Relaxed structures: P41212 TeO2(110) on I-42d CaGeN2(110)

1 cell of TeO2(110) on 2 of CaGeN2(110), with [1-10] along [001]; the film is strained by +4.6% and +1.1% in the plane and +0.2% along its normal. The learned potential PET-MAD placed the film on the substrate, for up to three pairs of terminations. DFT then relaxed up to 6 Å on each side of the interface, with the rest of the substrate held and the rest of the film rigid, and the same atoms of each slab alone.

The interface (20 Ca, 20 Ge, 40 N, 48 O and 24 Te atoms), relaxed in r2SCAN+rVV10:
152
Lattice="4.7829 5.2024 0 -5.6585 5.2024 0 0 0 53.76" pbc="T T F"
N -1.211 5.138 6.85
N 4.01 5.138 6.85
Ca -0.342 2.442 6.976
Ca -0.779 7.644 6.976
Ge -2.823 5.354 7.486
Ge 2.398 5.353 7.486
N -3.797 6.898 7.581
N 1.424 6.898 7.581
N -3.385 4.334 8.882
N 1.835 4.334 8.882
Ge 2.38 2.594 9.139
Ca -5.529 5.261 9.077
Ca -0.309 5.261 9.077
Ge 1.943 7.796 9.139
N -1.043 2.167 9.375
N -1.481 7.369 9.375
N 1.563 2.141 10.739
N 1.125 7.343 10.739
Ge -0.22 2.609 11.01
Ge -0.658 7.811 11.01
Ca -2.995 5.225 11.062
Ca 2.226 5.225 11.062
N -0.801 4.347 11.321
N -1.239 9.55 11.321
N -0.593 1.745 12.632
N -1.031 6.947 12.632
Ge 0 0 12.937
Ca -2.829 2.601 12.937
Ca 2.391 2.601 12.937
Ge -0.438 5.202 12.937
N -3.87 4.758 13.241
N 1.351 4.758 13.241
N -1.26 4.758 14.554
N 3.961 4.758 14.554
Ca -0.219 2.601 14.858
Ge -3.048 5.202 14.858
Ge 2.173 5.202 14.858
Ca -0.657 7.803 14.858
N -3.641 6.947 15.162
N 1.58 6.947 15.162
N -3.422 4.346 16.476
N 1.799 4.346 16.476
Ca 0 0 16.78
Ge -2.829 2.601 16.78
Ge 2.391 2.601 16.78
Ca -0.438 5.202 16.78
N -1.041 2.157 17.084
N -1.479 7.359 17.084
N 1.57 2.157 18.397
N 1.132 7.359 18.397
Ge -0.219 2.601 18.701
Ca -3.048 5.202 18.701
Ca 2.173 5.202 18.701
Ge -0.657 7.803 18.701
N -0.812 4.346 19.006
N -1.249 9.549 19.006
N -1.122 6.944 20.277
N -0.475 1.735 20.395
Ca -2.544 2.739 20.583
Ca 2.404 2.747 20.573
Ge -0.46 5.246 20.595
Ge 4.732 5.157 20.657
N 1.327 4.949 20.905
N -3.977 4.63 21.015
N -1.316 4.641 22.091
N 3.717 4.474 22.217
Ge -2.97 5.284 22.423
Ca -0.291 7.918 22.383
Ge 2.067 5.364 22.548
N -3.519 7.008 22.701
Ca -0.076 2.774 22.834
N 1.879 7.152 22.752
Ge -2.756 8.354 23.656
N -3.423 4.386 24.076
N 1.669 4.379 24.127
Ge -2.58 2.721 24.363
N -1.355 7.587 24.494
N -0.956 2.534 24.984
Te -3.606 5.616 25.59
O 1.105 7.165 25.708
Te -0.623 7.757 26.245
Ca 0.192 4.075 26.255
O -0.298 9.73 26.388
Ca 3.454 6.132 26.546
O -2.212 5.05 26.707
O 0.592 1.977 27.427
O 1.892 4.977 27.756
O 0.512 7.435 28.325
O -1.622 1.911 28.861
O -0.449 4.7 28.881
Te 1.349 6.034 29.209
Te 0.274 1.945 29.301
Te -2.284 4.794 29.299
O -2.508 6.638 29.522
O -5.241 5.252 29.603
Te -1.502 8.635 29.559
O 2.751 3.994 30.688
O -0.267 7.996 30.804
O -2.031 4.557 31.276
O -0.522 2.073 31.526
O 0.462 4.598 32.442
O 1.74 7.324 32.458
Te -1.282 3.356 32.606
Te 2.332 4.458 32.781
Te -0.131 7.463 32.792
Te -4.124 5.956 32.983
O -3.073 7.829 33.173
O -0.397 9.292 33.19
O 0.147 1.394 34.105
O -2.75 5.306 34.118
O 1.933 4.713 34.84
O 0.278 7.207 34.852
O -1.93 1.997 35.826
O -0.651 4.723 35.842
Te 1.109 5.957 35.99
Te -0.06 1.857 36.165
Te -2.522 4.862 36.176
Te -1.732 8.557 36.367
O -5.465 5.228 36.557
O -2.788 6.691 36.574
O 2.538 3.995 37.489
O -0.358 7.907 37.502
O -0.458 2.111 38.224
O -2.114 4.606 38.236
O 0.462 4.598 39.21
O 1.74 7.324 39.226
Te -1.282 3.356 39.374
Te 2.332 4.458 39.549
Te -0.131 7.463 39.559
Te -4.124 5.956 39.751
O -3.073 7.829 39.941
O -0.397 9.292 39.958
O 0.208 1.409 40.924
O -2.803 5.252 40.909
O 1.876 4.768 41.596
O 0.333 7.3 41.613
O -1.884 2.032 42.556
O -0.649 4.834 42.566
Te 1.119 6.034 42.789
Te -0.032 1.913 42.963
Te -2.493 4.948 42.999
Te -1.541 8.543 43.109
O -2.76 6.79 43.206
O -5.463 5.322 43.455
O 2.651 3.956 44.305
O -0.326 7.89 44.291
O -0.6 2.306 45.038
O -1.954 4.872 45.083
O 0.724 4.869 45.918
Te -0.888 3.779 46.138
Te 2.553 4.167 46.224
O 2.08 2.558 46.877

The strained slab of P41212 TeO2(110) alone (48 O and 24 Te atoms), relaxed in r2SCAN+rVV10:
72
Lattice="4.7829 5.2024 0 -5.6585 5.2024 0 0 0 34.56" pbc="T T F"
O 1.644 7.781 6.564
Te 0.089 7.231 7.248
Te -4.557 5.495 7.324
O -0.702 8.997 7.576
O -0.068 1.268 8.362
O -3.059 5.363 8.394
O 1.849 4.604 9.143
O 0.357 7.13 9.146
O -0.805 4.701 9.995
O -2.044 1.896 10.252
Te 1.101 5.732 10.336
Te -0.191 1.785 10.451
Te -2.603 4.776 10.494
Te -1.838 8.488 10.659
O -5.602 5.165 10.869
O -2.845 6.603 10.906
O 2.473 3.921 11.823
O -0.489 7.891 11.837
O -0.503 2.074 12.53
O -2.111 4.543 12.505
O 0.417 4.547 13.533
O 1.696 7.273 13.549
Te -1.327 3.305 13.696
Te 2.287 4.407 13.871
Te -0.175 7.412 13.882
Te -4.168 5.905 14.073
O -3.118 7.778 14.264
O -0.441 9.241 14.28
O 0.102 1.343 15.195
O -2.794 5.255 15.208
O 1.889 4.662 15.931
O 0.234 7.156 15.943
O -1.974 1.946 16.916
O -0.696 4.672 16.933
Te 1.065 5.906 17.08
Te -0.104 1.806 17.255
Te -2.567 4.811 17.266
Te -1.777 8.506 17.457
O -5.51 5.177 17.648
O -2.833 6.64 17.664
O 2.494 3.944 18.579
O -0.403 7.856 18.592
O -0.502 2.06 19.314
O -2.158 4.554 19.327
O 0.417 4.547 20.3
O 1.696 7.273 20.317
Te -1.327 3.305 20.464
Te 2.287 4.407 20.639
Te -0.175 7.412 20.65
Te -4.168 5.905 20.841
O -3.118 7.778 21.032
O -0.441 9.241 21.048
O 0.163 1.358 22.014
O -2.848 5.201 21.999
O 1.832 4.717 22.686
O 0.288 7.248 22.704
O -1.928 1.981 23.646
O -0.693 4.783 23.657
Te 1.074 5.983 23.879
Te -0.077 1.862 24.053
Te -2.537 4.897 24.089
Te -1.586 8.492 24.2
O -2.805 6.739 24.296
O -5.507 5.271 24.545
O 2.607 3.905 25.395
O -0.37 7.839 25.382
O -0.644 2.255 26.129
O -1.998 4.821 26.173
O 0.679 4.818 27.008
Te -0.933 3.728 27.228
Te 2.508 4.115 27.315
O 2.035 2.507 27.967

The interface (20 Ca, 20 Ge, 40 N, 48 O and 24 Te atoms), relaxed in r2SCAN+rVV10:
152
Lattice="4.7829 5.2024 0 -5.6585 5.2024 0 0 0 53.76" pbc="T T F"
N -1.211 5.138 7.096
N 4.01 5.138 7.096
Ca -0.342 2.442 7.222
Ca -0.779 7.644 7.222
Ge -2.823 5.354 7.731
Ge 2.398 5.353 7.731
N -3.797 6.898 7.826
N 1.424 6.898 7.826
N -3.385 4.334 9.127
N 1.835 4.334 9.127
Ca -5.529 5.261 9.323
Ca -0.309 5.261 9.323
Ge 2.38 2.594 9.385
Ge 1.943 7.796 9.385
N -1.043 2.167 9.621
N -1.481 7.369 9.621
N 1.563 2.141 10.985
N 1.125 7.343 10.985
Ge -0.22 2.609 11.255
Ca -2.995 5.225 11.308
Ca 2.226 5.225 11.308
Ge -0.658 7.811 11.255
N -0.801 4.347 11.567
N -1.239 9.55 11.567
N -0.593 1.745 12.878
N -1.031 6.947 12.878
Ge 0 0 13.182
Ca -2.829 2.601 13.182
Ca 2.391 2.601 13.182
Ge -0.438 5.202 13.182
N -3.87 4.758 13.487
N 1.351 4.758 13.487
N -1.26 4.758 14.8
N 3.961 4.758 14.8
Ca -0.219 2.601 15.104
Ge -3.048 5.202 15.104
Ge 2.173 5.202 15.104
Ca -0.657 7.803 15.104
N -3.641 6.947 15.408
N 1.58 6.947 15.408
N -3.422 4.346 16.721
N 1.799 4.346 16.721
Ca 0 0 17.026
Ge -2.829 2.601 17.026
Ge 2.391 2.601 17.026
Ca -0.438 5.202 17.026
N -1.041 2.157 17.33
N -1.479 7.359 17.33
N 1.57 2.157 18.643
N 1.132 7.359 18.643
Ge -0.219 2.601 18.947
Ca -3.048 5.202 18.947
Ca 2.173 5.202 18.947
Ge -0.657 7.803 18.947
N -0.812 4.346 19.252
N -1.249 9.549 19.252
N -0.56 1.763 20.573
N -1.02 6.951 20.576
Ca -3.235 7.833 20.82
Ge -0.014 0.02 20.874
Ge -0.43 5.199 20.868
Ca 1.979 7.751 20.867
N 1.382 4.807 21.129
N -3.918 4.661 21.16
N -1.259 4.657 22.45
N 3.969 4.9 22.576
Ge -3.037 5.123 22.739
Ca -0.548 8.069 22.741
Ca -0.182 2.538 22.848
Ge 2.149 5.17 22.784
N -3.473 6.905 22.956
N 1.542 6.882 23.13
N 1.517 4.142 24.231
N -3.602 4.265 24.27
Ca -0.339 5.456 24.546
Ge -3.248 7.795 24.512
Ge 1.844 7.832 24.692
N -1.504 7.698 25.017
N -1.144 2.368 25.121
Ca -0.831 10.341 25.107
O 1.36 1.802 25.837
O 0.861 6.954 25.935
Te 0.014 2.958 26.545
Te -0.801 7.7 26.881
O -0.17 9.409 27.01
O 2.966 3.297 27.612
O -0.294 1.659 27.959
O -2.727 2.972 28.436
O 2.447 5.515 29.238
O -0.167 4.054 29.261
Te -1.473 2.146 29.468
Te 2.744 3.62 29.479
Te -4.081 4.726 29.807
Te -0.348 5.832 29.79
O -2.201 5.969 29.922
O -1.047 8.758 29.918
O -3.326 3.477 31.032
O -4.795 6.004 31.025
O -0.171 5.513 31.71
O 2.468 4.178 31.774
O 0.105 2.972 32.767
O 2.28 6.672 32.75
Te 1.188 4.83 32.914
Te 0.401 1.119 33.1
Te -2.8 3.321 33.089
Te -1.642 7.418 33.291
O -3.412 6.21 33.498
O 0.137 8.622 33.482
O -0.887 6.089 34.413
O -2.404 8.734 34.426
O -2.513 2.946 35.148
O 0.111 1.505 35.16
O -0.112 4.071 36.134
O 2.497 5.573 36.15
Te -1.203 2.229 36.298
Te 2.792 3.72 36.484
Te -0.409 5.923 36.473
Te -4.033 4.817 36.675
O -2.254 6.021 36.866
O -1.021 8.811 36.882
O -3.279 3.488 37.797
O -4.796 6.132 37.81
O 2.503 4.106 38.544
O -0.121 5.547 38.532
O 0.105 2.972 39.534
O 2.28 6.672 39.518
Te 1.188 4.83 39.682
Te 0.401 1.119 39.868
Te -2.8 3.321 39.857
Te -1.642 7.418 40.059
O 0.137 8.622 40.249
O -3.412 6.21 40.266
O -0.853 6.088 41.138
O -2.378 8.645 41.296
O 0.208 1.582 41.944
O -2.453 2.892 41.909
O 2.587 5.575 42.872
O -0.167 4.173 43.041
Te -1.157 2.212 43.113
Te -0.47 6.029 43.228
Te 2.75 3.739 43.341
Te -4.124 4.967 43.475
O -2.337 6.115 43.506
O -1.098 8.855 43.828
O -3.161 3.592 44.645
O 0.854 0.942 44.665
O -0.335 6.029 45.346
O 2.037 4.242 45.375
O -0.751 3.485 46.294
Te -2.617 3.475 46.483
Te 0.794 5.056 46.468
O 2.029 6.817 46.651

The strained slab of P41212 TeO2(110) alone (48 O and 24 Te atoms), relaxed in r2SCAN+rVV10:
72
Lattice="4.7829 5.2024 0 -5.6585 5.2024 0 0 0 33.6" pbc="T T F"
O -3.571 6.477 6.628
Te 0.264 0.947 6.803
Te -1.9 7.81 6.835
O -0.461 9.505 6.941
O -0.988 6.65 7.923
O 2.734 3.674 7.953
O 0.091 1.445 8.637
O -2.527 2.881 8.59
O -0.158 4.175 9.483
Te -1.339 2.305 9.803
O 2.448 5.642 9.807
Te -0.403 5.966 9.961
Te 2.689 3.792 10.066
Te -4.003 4.796 10.176
O -1.1 8.875 10.268
O -2.239 5.947 10.416
O -3.306 3.464 11.333
O -4.746 6.049 11.371
O -0.064 5.492 11.997
O 2.565 4.145 12.138
O 0.119 2.983 13.084
O 2.294 6.683 13.067
Te 1.202 4.841 13.231
Te 0.415 1.13 13.417
Te -2.786 3.333 13.406
Te -1.628 7.43 13.608
O -3.398 6.221 13.815
O 0.151 8.634 13.799
O -0.873 6.101 14.73
O -2.39 8.745 14.743
O 0.125 1.516 15.478
O -2.499 2.957 15.465
O -0.098 4.082 16.451
O 2.511 5.585 16.468
Te -1.189 2.24 16.615
Te 2.806 3.732 16.801
Te -0.394 5.934 16.79
Te -4.019 4.829 16.992
O -2.24 6.032 17.183
O -1.007 8.822 17.199
O -3.265 3.499 18.114
O -4.782 6.144 18.127
O -0.107 5.558 18.849
O 2.517 4.117 18.861
O 2.294 6.683 19.835
O 0.119 2.983 19.852
Te 1.202 4.841 19.999
Te 0.415 1.13 20.185
Te -2.786 3.333 20.174
Te -1.628 7.43 20.376
O -3.398 6.221 20.583
O 0.151 8.634 20.567
O -0.839 6.099 21.455
O -2.364 8.656 21.613
O -2.438 2.904 22.226
O 0.222 1.593 22.261
O 2.601 5.586 23.189
Te -1.143 2.223 23.43
O -0.153 4.184 23.358
Te -0.456 6.041 23.545
Te 2.764 3.75 23.658
Te -4.109 4.979 23.793
O -2.322 6.127 23.823
O -1.084 8.866 24.145
O 0.868 0.953 24.982
O -3.147 3.603 24.963
O 2.051 4.253 25.692
O -0.32 6.04 25.663
O -0.736 3.496 26.611
Te -2.603 3.486 26.8
Te 0.808 5.067 26.785
O 2.043 6.829 26.969
